Relaxed surfaces of ScLuMg2Cs2Se6 (P21/c)

Miller indices refer to the conventional cell with roughly a = 8.2 Å, b = 10.9 Å, c = 8.3 Å, beta = 104.7°. A slab's termination, or an adsorbate's site, needn't be the most stable one. Unless it was free, the lattice is the bulk crystal's, which may come from another functional.

A (100) slab (8 Cs, 4 Lu, 8 Mg, 4 Sc and 24 Se atoms), relaxed in r2SCAN+rVV10:
48
Lattice="8.2452 0 0 0 10.8225 0 0 0 31.9238" pbc="T T F"
Cs 2.062 8.116 8.584
Cs 6.184 8.117 8.584
Se 2.016 0.372 10.191
Se 6.23 0.372 10.191
Se 2.108 5.039 10.191
Se 6.139 5.04 10.191
Mg 2.062 2.706 11.085
Mg 6.185 2.706 11.085
Se 0 8.144 11.278
Se 4.123 8.089 11.278
Sc 0 0.015 12.036
Sc 4.123 5.396 12.036
Lu 4.123 0.022 12.05
Lu 0.001 5.389 12.05
Se 0.001 2.666 12.687
Se 4.123 2.745 12.687
Mg 2.062 8.116 12.78
Mg 6.184 8.118 12.78
Se 2.107 5.887 13.896
Se 6.14 5.889 13.897
Se 2.017 10.345 13.897
Se 6.229 10.347 13.896
Cs 2.062 2.699 15.7
Cs 6.185 2.712 15.7
Cs 0.001 8.111 16.224
Cs 4.123 8.123 16.224
Se 4.169 0.478 18.027
Se 8.201 0.475 18.027
Se 0.046 4.933 18.027
Se 4.079 4.936 18.027
Mg 0.001 2.705 19.144
Mg 4.124 2.707 19.144
Se 2.062 8.077 19.237
Se 6.185 8.157 19.237
Sc 2.063 5.426 19.888
Lu 6.185 5.433 19.874
Lu 2.062 10.801 19.874
Sc 6.185 10.807 19.888
Se 2.063 2.733 20.646
Se 6.185 2.678 20.646
Mg 0.001 8.117 20.839
Mg 4.123 8.117 20.839
Se 0.047 5.783 21.733
Se 4.078 5.783 21.733
Se 4.17 10.451 21.733
Se 8.201 10.451 21.733
Cs 0.001 2.705 23.34
Cs 4.124 2.706 23.34

A (100) slab (8 Cs, 4 Lu, 8 Mg, 4 Sc and 24 Se atoms), relaxed in r2SCAN+rVV10:
48
Lattice="8.2452 0 0 0 10.8225 0 0 0 32.5401" pbc="T T F"
Cs 0.002 2.749 8.599
Cs 4.124 2.662 8.599
Se 2.019 0.567 10.488
Se 6.23 0.566 10.487
Se 2.107 4.845 10.487
Se 6.141 4.844 10.488
Se 4.124 8.079 11.37
Se 0.002 8.155 11.37
Mg 2.063 2.706 11.832
Mg 6.186 2.705 11.832
Lu 0.002 5.45 12.296
Sc 4.124 5.461 12.302
Sc 0.001 10.773 12.302
Lu 4.125 10.783 12.296
Mg 2.063 8.116 12.839
Mg 6.186 8.118 12.839
Se 0.002 2.682 13.256
Se 4.124 2.729 13.256
Se 2.111 5.925 14.101
Se 6.138 5.927 14.101
Se 2.015 10.306 14.101
Se 6.233 10.309 14.101
Cs 2.062 2.687 16.185
Cs 6.185 2.724 16.185
Cs 0.001 8.099 16.355
Cs 4.123 8.135 16.355
Se 4.171 0.516 18.439
Se 8.198 0.514 18.439
Se 0.048 4.895 18.439
Se 4.075 4.898 18.439
Se 2.061 8.094 19.284
Se 6.184 8.14 19.284
Mg 0 2.705 19.701
Mg 4.122 2.706 19.701
Lu 2.061 0.039 20.244
Sc 6.185 0.05 20.238
Sc 2.062 5.361 20.238
Lu 6.183 5.372 20.244
Mg 0 8.118 20.708
Mg 4.123 8.116 20.708
Se 2.061 2.743 21.17
Se 6.184 2.668 21.17
Se 0.044 5.978 22.052
Se 4.078 5.977 22.053
Se 4.167 10.255 22.052
Se 8.201 10.256 22.053
Cs 6.184 8.074 23.941
Cs 2.061 8.16 23.941

A (10-1) slab (8 Cs, 4 Lu, 8 Mg, 4 Sc and 24 Se atoms), relaxed in r2SCAN+rVV10:
48
Lattice="10.054 0 0 0 10.8225 0 0 0 28.6004" pbc="T T F"
Mg 4.34 8.096 8.466
Cs 8.38 8.12 8.719
Se 1.895 8.111 8.946
Se 5.239 10.314 8.91
Se 5.147 5.859 8.971
Se 3.179 2.748 9.745
Cs 6.852 2.69 9.732
Lu 2.708 0.026 9.771
Sc 2.712 5.381 9.816
Se 10.04 5.011 9.912
Se 9.969 0.42 9.986
Mg 0.769 2.713 10.54
Mg 1.76 8.12 11.497
Cs 5.81 8.121 12.048
Se 9.383 8.151 12.193
Se 2.771 5.959 12.359
Se 2.72 10.283 12.4
Sc 10.029 0.019 12.696
Lu 10.032 5.403 12.702
Se 7.379 0.497 13.103
Se 0.664 2.677 13.134
Cs 4.306 2.702 13.222
Se 7.322 4.924 13.182
Mg 8.273 2.709 13.859
Mg 9.299 8.121 14.742
Cs 3.212 8.113 15.378
Se 0.196 10.335 15.419
Se 0.139 5.908 15.497
Se 6.854 8.088 15.466
Sc 7.543 5.43 15.904
Lu 7.54 10.814 15.898
Se 4.747 0.547 16.242
Se 4.798 4.872 16.2
Se 8.189 2.739 16.407
Cs 1.707 2.71 16.552
Mg 5.757 2.709 17.104
Mg 6.749 8.124 18.06
Se 7.602 5.831 18.615
Se 7.531 10.422 18.688
Lu 4.81 5.438 18.83
Sc 4.805 10.793 18.784
Cs 0.666 8.101 18.869
Se 4.339 8.159 18.855
Se 2.371 0.448 19.63
Se 5.622 2.7 19.655
Se 2.278 4.903 19.691
Cs 9.191 2.709 19.882
Mg 3.178 2.685 20.134

A (101) slab (12 Cs, 6 Lu, 12 Mg, 6 Sc and 36 Se atoms), relaxed in r2SCAN+rVV10:
72
Lattice="10.8225 0 0 0 13.0004 0 0 0 30.4553" pbc="T T F"
Cs 2.726 4.427 8.224
Se 8.103 9.305 8.296
Mg 8.091 11.785 8.453
Se 4.968 7.235 8.794
Se 0.453 7.143 8.854
Se 5.849 12.479 9.121
Se 10.313 12.58 9.094
Lu 0.007 9.896 9.296
Sc 5.392 9.892 9.344
Se 2.741 10.397 9.45
Cs 8.113 2.635 9.669
Mg 2.71 7.899 9.664
Cs 2.686 0.723 10.613
Mg 8.119 8.517 10.699
Se 8.151 5.997 10.784
Se 4.898 3.744 11.25
Se 0.515 3.814 11.203
Sc 0.002 6.52 11.456
Lu 5.414 6.516 11.461
Se 10.275 9.241 11.85
Se 5.966 9.302 11.823
Se 2.676 7.05 12.105
Mg 2.708 4.514 12.207
Cs 8.117 12.323 12.254
Mg 8.121 5.296 13.219
Cs 2.719 10.503 13.18
Se 8.089 2.743 13.28
Se 0.507 0.477 13.811
Se 4.914 0.556 13.754
Lu 0.003 3.258 13.966
Sc 5.418 3.258 13.973
Se 10.335 6.026 14.146
Se 5.904 5.95 14.198
Se 2.741 3.784 14.634
Mg 2.71 1.243 14.728
Cs 8.111 9.016 14.805
Mg 8.121 2.025 15.727
Cs 2.7 7.252 15.651
Se 8.153 12.484 15.821
Se 4.923 10.242 16.31
Se 0.493 10.318 16.257
Sc 0.007 0.01 16.482
Lu 5.414 0.01 16.489
Se 5.918 2.79 16.644
Se 10.325 2.712 16.701
Se 2.678 0.524 17.175
Mg 2.71 10.972 17.237
Cs 8.13 5.765 17.276
Cs 2.705 3.946 18.201
Mg 8.119 11.754 18.248
Se 8.087 9.218 18.35
Se 0.555 6.966 18.632
Se 4.864 7.027 18.606
Sc 5.413 9.749 18.999
Lu 0.002 9.752 18.995
Se 10.31 12.524 19.206
Se 5.926 12.454 19.252
Se 2.74 10.271 19.671
Cs 8.097 2.544 19.842
Mg 2.707 7.751 19.756
Cs 2.701 0.633 20.786
Mg 8.121 8.37 20.791
Se 8.152 5.871 21.005
Sc 10.803 6.377 21.112
Lu 5.419 6.372 21.159
Se 0.437 3.79 21.334
Se 4.901 3.688 21.361
Se 5.864 9.125 21.602
Se 10.38 9.033 21.661
Mg 2.679 4.483 22.002
Se 2.692 6.963 22.159
Cs 8.137 11.841 22.231

A (001) slab (8 Cs, 4 Lu, 8 Mg, 4 Sc and 24 Se atoms), relaxed in r2SCAN+rVV10:
48
Lattice="8.1892 0 0 0 10.8225 0 0 0 32.0209" pbc="T T F"
Mg 2.429 2.719 8.364
Se 3.296 0.442 8.476
Se 3.207 5.025 8.546
Cs 5.058 8.118 8.677
Se 0.353 2.721 9.818
Se 1.75 8.078 10.055
Sc 1.356 5.423 10.293
Lu 1.339 10.811 10.261
Cs 5.177 2.705 10.901
Se 7.055 5.862 11.464
Se 7.024 10.362 11.556
Mg 8.112 8.113 11.786
Mg 1.188 2.701 12.226
Se 2.417 4.881 12.621
Se 2.384 0.519 12.686
Cs 4.23 8.109 12.868
Se 7.381 2.672 13.8
Lu 8.169 5.419 14.028
Sc 8.169 10.807 14.028
Se 0.807 8.147 14.198
Cs 4.035 2.714 15.123
Se 5.917 10.325 15.49
Se 5.887 5.909 15.578
Mg 7.05 8.115 15.845
Mg 0.102 2.704 16.176
Se 1.265 0.498 16.443
Se 1.235 4.914 16.531
Cs 3.118 8.125 16.897
Se 6.345 2.735 17.823
Lu 7.173 0.008 17.993
Sc 7.173 5.395 17.993
Se 7.96 8.084 18.221
Cs 2.923 2.698 19.152
Se 4.768 5.93 19.335
Se 4.735 10.293 19.4
Mg 5.965 8.113 19.794
Mg 7.23 2.702 20.235
Se 0.129 4.951 20.464
Se 0.097 0.451 20.557
Cs 1.975 8.116 21.12
Sc 5.797 0.011 21.727
Lu 5.813 5.4 21.76
Se 5.402 2.667 21.966
Se 6.8 8.133 22.203
Cs 2.094 2.707 23.344
Se 3.856 5.853 23.545
Se 3.945 10.437 23.475
Mg 4.723 8.131 23.657

A (101) slab (12 Cs, 6 Lu, 12 Mg, 6 Sc and 36 Se atoms), relaxed in r2SCAN+rVV10 with the first 38 atoms held:
72
Lattice="10.8225 0 0 0 13.0004 0 0 0 32.4746" pbc="T T F"
Lu 0 3.268 12.467
Sc 5.411 3.268 12.467
Se 10.319 6.055 12.632
Se 5.912 5.978 12.69
Se 2.74 3.791 13.146
Mg 2.707 1.248 13.221
Cs 8.099 9.046 13.217
Mg 8.118 2.02 14.227
Cs 2.688 7.222 14.231
Se 8.151 12.478 14.301
Se 4.908 10.213 14.816
Se 0.5 10.29 14.758
Sc 0 0 14.981
Lu 5.411 0 14.981
Se 5.914 2.788 15.146
Se 10.322 2.711 15.203
Se 2.672 0.523 15.66
Cs 8.135 5.778 15.73
Mg 2.705 10.98 15.735
Cs 2.723 3.954 16.744
Mg 8.116 11.753 16.74
Se 8.083 9.21 16.815
Se 0.503 6.945 17.329
Se 4.911 7.022 17.271
Lu 0 9.733 17.494
Sc 5.411 9.733 17.494
Se 5.912 12.443 17.717
Se 10.319 12.52 17.659
Cs 8.099 2.51 18.244
Mg 2.707 7.712 18.248
Se 2.74 10.255 18.173
Cs 2.688 0.687 19.258
Se 8.151 5.942 19.328
Mg 8.118 8.485 19.253
Se 4.908 3.677 19.842
Se 0.5 3.754 19.785
Sc 0 6.465 20.007
Lu 5.411 6.465 20.007
Cs 8.103 2.81 8.252
Se 8.107 6.052 9.164
Mg 8.135 8.531 9.35
Se 0.382 3.905 9.734
Se 5.014 3.811 9.799
Se 10.391 9.169 9.975
Se 5.912 9.271 10.002
Sc 0.069 6.582 10.183
Lu 5.354 6.586 10.16
Se 2.666 6.995 10.354
Mg 2.701 4.421 10.567
Cs 8.134 12.244 10.821
Cs 2.713 10.565 11.372
Mg 8.115 5.284 11.614
Se 8.09 2.747 11.783
Se 0.477 0.498 12.32
Se 4.938 0.576 12.261
Se 5.888 9.234 20.154
Se 10.349 9.156 20.213
Se 2.679 6.985 20.692
Mg 2.704 4.448 20.861
Cs 8.124 12.167 21.102
Cs 2.723 10.489 21.654
Mg 8.113 5.311 21.907
Se 8.077 2.737 22.121
Lu 10.765 3.146 22.314
Sc 5.481 3.151 22.292
Se 0.501 0.462 22.473
Se 4.98 0.564 22.499
Se 5.794 5.828 22.74
Se 10.425 5.921 22.676
Mg 2.724 1.201 23.124
Se 2.696 3.681 23.311
Cs 2.692 6.923 24.223

A (010) slab (8 Cs, 4 Lu, 8 Mg, 4 Sc and 24 Se atoms), relaxed in r2SCAN+rVV10:
48
Lattice="8.2452 0 0 -4.126 15.852 0 0 0 27.2025" pbc="T T F"
Lu 4.125 0.838 8.394
Sc 2.057 8.806 8.525
Se 0.009 10.118 8.744
Se 2.027 2.22 8.758
Se 6.195 2.255 8.777
Se 4.088 10.141 8.752
Se 2.06 7.258 10.605
Se -0.001 15.14 10.563
Mg 4.321 8.603 10.745
Mg 1.892 0.663 10.754
Mg 6.35 0.677 10.751
Mg -0.2 8.602 10.761
Se 6.181 6.952 11.006
Se 4.109 14.891 10.973
Cs 0.037 4.172 11.11
Cs -2.026 12.131 11.062
Cs 4.081 4.147 11.172
Cs 2.015 12.085 11.212
Se 6.191 1.779 13.044
Se -0.119 9.714 13.049
Se 4.234 9.717 13.022
Se 2.05 1.774 13.052
Sc 6.181 7.806 13.52
Lu 2.064 8.034 13.614
Lu 4.115 15.744 13.588
Sc 4.124 0.12 13.682
Se 4.114 6.147 14.159
Se 0.009 6.152 14.15
Se -1.947 14.064 14.153
Se 1.944 14.061 14.18
Cs 6.224 3.779 16.03
Cs 4.163 11.693 15.99
Cs 2.022 3.754 16.092
Cs -0.041 11.646 16.14
Se 4.124 0.974 16.197
Se 2.069 8.887 16.229
Mg 0.167 7.263 16.448
Mg -1.867 15.176 16.442
Mg 3.955 7.249 16.451
Mg 1.858 15.175 16.458
Se 0 0.668 16.597
Se -2.066 8.638 16.64
Se 0.032 5.706 18.445
Se 4.11 5.671 18.425
Se 2.09 13.637 18.45
Se -2.076 13.659 18.459
Sc 4.121 14.972 18.677
Lu 6.18 7.088 18.809

A (100) slab (12 Cs, 6 Lu, 12 Mg, 6 Sc and 36 Se atoms), relaxed in r2SCAN+rVV10 with the first 28 atoms held:
72
Lattice="8.2452 0 0 0 10.8225 0 0 0 39.8498" pbc="T T F"
Cs 2.063 2.688 15.808
Cs 6.186 2.723 15.808
Cs 0 8.099 16.116
Cs 4.122 8.135 16.116
Se 4.172 0.503 18.095
Se 8.198 0.5 18.096
Se 0.049 4.908 18.095
Se 4.076 4.911 18.096
Se 2.063 8.083 19.068
Se 6.186 8.151 19.068
Mg 0.001 2.705 19.291
Mg 4.124 2.707 19.291
Lu 2.063 0 19.925
Sc 6.186 0 19.925
Sc 2.063 5.411 19.925
Lu 6.186 5.411 19.925
Mg 0.002 8.116 20.559
Mg 4.125 8.118 20.559
Se 2.063 2.74 20.782
Se 6.185 2.672 20.782
Se 0.05 5.912 21.754
Se 4.077 5.914 21.755
Se 4.173 10.322 21.754
Se 8.199 10.319 21.755
Cs 0.004 2.688 23.734
Cs 4.126 2.723 23.734
Cs 2.063 8.135 24.042
Cs 6.185 8.099 24.042
Cs 2.062 8.118 8.585
Cs 6.185 8.115 8.585
Se 2.016 0.38 10.197
Se 6.23 0.379 10.196
Se 2.108 5.032 10.196
Se 6.138 5.031 10.197
Mg 2.062 2.706 11.116
Mg 6.185 2.705 11.116
Se 0.001 8.144 11.275
Se 4.123 8.09 11.275
Sc 0 0.023 12.04
Sc 4.122 5.388 12.04
Lu 4.123 0.028 12.052
Lu 0.001 5.383 12.052
Se 0.001 2.666 12.72
Se 4.123 2.745 12.72
Mg 2.062 8.115 12.768
Mg 6.185 8.119 12.768
Se 2.107 5.885 13.894
Se 6.14 5.889 13.894
Se 2.017 10.345 13.894
Se 6.23 10.349 13.894
Se 2.109 0.478 25.956
Se 6.142 0.473 25.956
Se 2.019 4.938 25.956
Se 6.232 4.933 25.956
Mg 2.064 2.708 27.082
Mg 6.187 2.704 27.082
Se 0.003 8.078 27.13
Se 4.125 8.156 27.13
Sc 0.004 5.434 27.81
Lu 4.125 5.439 27.798
Lu 0.003 10.795 27.798
Sc 4.126 10.8 27.81
Se 0.003 2.733 28.574
Se 4.125 2.678 28.574
Mg 2.064 8.116 28.734
Mg 6.187 8.117 28.734
Se 2.018 5.79 29.654
Se 6.233 5.791 29.653
Se 2.11 10.443 29.653
Se 6.141 10.443 29.654
Cs 2.064 2.704 31.265
Cs 6.186 2.707 31.265
